Relaxed structures: Fm-3m AcH2(110) on R-3 Ba2BiSbO6(11-20)

2 cells of AcH2(110) on 1 of Ba2BiSbO6(11-20), with [001] along [1-10-1]; the film is strained by +2.8% and +1.5% in the plane and −1.0% along its normal. The learned potential PET-MAD placed the film on the substrate, for up to three pairs of terminations. DFT then relaxed up to 6 Å on each side of the interface, with the rest of the substrate held and the rest of the film rigid, and the same atoms of each slab alone.

The interface (12 Ac, 12 Ba, 6 Bi, 24 H, 36 O and 6 Sb atoms), relaxed in r2SCAN+rVV10:
96
Lattice="6.0145 0 0 -0.1034 8.5416 0 0 0 43.2" pbc="T T F"
O 0.68 4.296 7.163
O 4.237 8.514 7.202
Bi 2.514 4.289 8.038
Ba 5.656 2.16 8.135
Ba 5.61 6.386 8.212
O 2.742 2.007 8.344
Sb 2.897 0.021 8.431
O 2.642 6.573 8.495
O 1.027 0.048 9.011
O 4.695 4.133 9.741
O 1.593 4.222 10.019
O 3.909 0.083 10.098
O -0.076 6.296 11.022
Sb 5.953 4.305 11.22
Bi 5.972 0.004 11.265
Ba 2.975 2.303 11.252
Ba 2.892 6.33 11.274
O 0.01 2.326 11.482
O 4.415 4.459 12.498
O 1.647 8.325 12.743
O 1.205 4.488 12.786
O 4.451 8.354 13.031
O 3.004 1.977 13.993
Sb 3.007 0 14.281
Ba 5.979 2.129 14.281
Bi 2.956 4.271 14.281
Ba -0.068 6.413 14.281
O 2.907 6.564 14.569
O 1.46 0.188 15.531
O 4.264 0.217 15.819
O 4.706 4.054 15.776
O 1.496 4.083 16.064
O -0.055 6.248 17.026
Bi 0 0 17.314
Ba 2.991 2.142 17.314
Sb -0.052 4.271 17.314
Ba 2.92 6.4 17.314
O 5.966 2.294 17.602
O 4.415 4.459 18.564
O 1.647 8.325 18.809
O 1.205 4.488 18.852
O 4.451 8.354 19.097
O 2.994 1.994 20.018
Sb 3.038 0.001 20.321
Bi 2.965 4.259 20.314
Ba -0.008 2.002 20.393
Ba 5.932 6.456 20.44
O 3.065 6.534 20.607
O 1.577 0.072 21.571
O 4.339 0.299 21.84
O 4.634 3.844 21.85
O 1.38 4.415 22.432
Ba 2.637 6.615 23.315
Ba 2.822 2.06 23.444
O 5.313 6.199 23.405
Sb 5.723 4.177 23.453
O 0.221 2.14 23.625
Bi 5.654 8.47 23.562
O 1.144 8.302 25.721
H 1.261 4.264 25.768
H 3.268 6.078 25.982
O 3.367 2.193 26.099
Ac 5.763 6.338 26.143
Ac 5.775 2.01 26.16
H 5.124 8.431 27.329
H 5.396 4.177 27.458
Ac 2.74 8.534 27.579
Ac 2.905 4.04 27.752
H 1.34 6.275 28.049
H 1.334 1.999 28.113
H 4.24 6.271 28.141
H 4.319 1.997 28.36
H 1.3 8.389 29.929
H 1.36 4.116 29.96
H 4.339 4.111 30.026
H 4.303 8.358 30.036
Ac 5.81 6.245 30.115
Ac 5.871 1.962 30.169
H 1.395 1.956 32.123
H 4.34 1.976 32.121
Ac 2.848 4.1 32.085
H 1.343 6.226 32.123
H 4.289 6.247 32.121
Ac 2.796 8.371 32.085
Ac 5.881 1.963 34.172
H 1.316 4.107 34.167
H 4.372 4.092 34.167
Ac 5.83 6.234 34.172
H 1.265 8.377 34.167
H 4.321 8.363 34.167
H 1.512 1.952 36.123
H 4.226 1.973 36.113
Ac 2.85 4.099 36.064
H 1.461 6.223 36.123
H 4.175 6.244 36.113
Ac 2.798 8.37 36.064

The strained slab of Fm-3m AcH2(110) alone (12 Ac and 24 H atoms), relaxed in r2SCAN+rVV10:
36
Lattice="6.0145 0 0 -0.1034 8.5416 0 0 0 24" pbc="T T F"
H 1.302 4.02 6.935
H 4.599 3.995 6.93
H 1.25 8.291 6.935
H 4.548 8.266 6.93
Ac 5.985 1.873 7.037
Ac 5.934 6.144 7.037
H 1.503 1.866 8.905
H 4.454 1.879 8.904
Ac 2.952 4.008 8.878
H 1.451 6.137 8.905
H 4.402 6.15 8.904
Ac 2.901 8.279 8.878
Ac 5.985 1.874 10.981
H 1.427 4.019 10.967
H 4.476 4 10.967
Ac 5.933 6.145 10.981
H 1.376 8.289 10.967
H 4.425 8.271 10.967
H 1.5 1.865 13.023
H 4.446 1.885 13.021
Ac 2.953 4.009 12.985
H 1.448 6.136 13.023
H 4.394 6.156 13.021
Ac 2.902 8.28 12.985
Ac 5.987 1.872 15.072
H 1.421 4.016 15.067
H 4.478 4.001 15.067
Ac 5.935 6.143 15.072
H 1.37 8.287 15.067
H 4.426 8.272 15.067
H 1.618 1.862 17.023
H 4.332 1.882 17.013
Ac 2.955 4.008 16.965
H 1.566 6.133 17.023
H 4.28 6.153 17.013
Ac 2.903 8.279 16.965

The interface (12 Ac, 12 Ba, 6 Bi, 24 H, 36 O and 6 Sb atoms), relaxed in r2SCAN+rVV10:
96
Lattice="6.0145 0 0 -0.1034 8.5416 0 0 0 43.2" pbc="T T F"
O 1.667 0.005 6.838
O 5.295 4.296 6.769
Bi 3.452 4.273 7.622
Ba 0.333 2.189 7.834
Ba 0.265 6.415 7.875
Sb 3.131 0.03 8.047
O 3.272 2.019 7.984
O 3.193 6.58 8.09
O 4.989 0.059 8.664
O 4.432 4.21 9.536
O 1.356 4.189 9.572
O 2.1 0.081 9.701
O -0.06 6.307 10.705
Bi 0.088 0.001 10.946
Ba 2.999 2.316 10.898
Sb 5.949 4.313 10.904
Ba 2.936 6.304 10.884
O 5.941 2.329 11.136
O 4.415 4.459 12.18
O 1.647 8.325 12.426
O 1.205 4.488 12.468
O 4.451 8.354 12.713
O 3.004 1.977 13.676
Sb 3.007 0 13.963
Ba 5.979 2.129 13.963
Bi 2.956 4.271 13.963
Ba -0.068 6.413 13.963
O 2.907 6.564 14.251
O 1.46 0.188 15.213
O 4.264 0.217 15.501
O 4.706 4.054 15.459
O 1.496 4.083 15.746
O -0.055 6.248 16.709
Bi 0 0 16.996
Ba 2.991 2.142 16.996
Sb -0.052 4.271 16.996
Ba 2.92 6.4 16.996
O 5.966 2.294 17.284
O 4.415 4.459 18.246
O 1.205 4.488 18.534
O 1.647 8.325 18.492
O 4.451 8.354 18.779
O 2.853 1.983 19.698
Bi 2.893 4.246 20.033
Sb 2.848 8.537 20
Ba 5.872 2.064 20.069
Ba 5.9 6.412 20.063
O 2.938 6.514 20.183
O 1.216 0.017 21.089
O 4.031 0.205 21.566
O 1.449 4.534 21.813
O 4.682 3.935 21.952
Ba 3.105 6.509 22.882
Bi 0.403 0.141 23.107
O 5.693 6.395 23.136
Sb 0.115 4.352 23.249
Ba 3.403 2.04 23.507
O 0.797 2.359 23.538
O 4.87 0.249 25.633
H 3.535 5.741 25.552
Ac -0.017 6.771 25.847
H 1.533 0.082 26.112
Ac 0.394 2.19 26.061
O 2.817 2.551 26.11
H 0.433 4.543 27.11
Ac 3.347 0.426 27.599
Ac 3.039 4.395 27.694
H 1.681 6.691 27.849
H 4.514 6.621 27.88
H 4.709 2.519 28.016
H -0.004 0.316 28.164
H 1.675 2.371 28.281
H 4.567 4.545 29.875
H 1.556 4.565 29.882
Ac 0.058 6.779 29.919
H 1.67 0.266 29.988
H 4.554 0.251 29.997
Ac 0.089 2.322 30.042
Ac 3.117 0.276 31.994
H 1.612 2.403 32.032
H 4.558 2.423 32.03
Ac 3.065 4.547 31.994
H 1.56 6.673 32.032
H 4.506 6.694 32.03
H 1.585 0.283 34.076
H 4.641 0.268 34.076
Ac 0.084 2.41 34.081
H 4.59 4.539 34.076
H 1.534 4.554 34.076
Ac 0.032 6.681 34.081
Ac 3.119 0.275 35.973
H 1.73 2.399 36.031
H 4.444 2.42 36.022
Ac 3.067 4.546 35.973
H 1.678 6.67 36.031
H 4.392 6.691 36.022
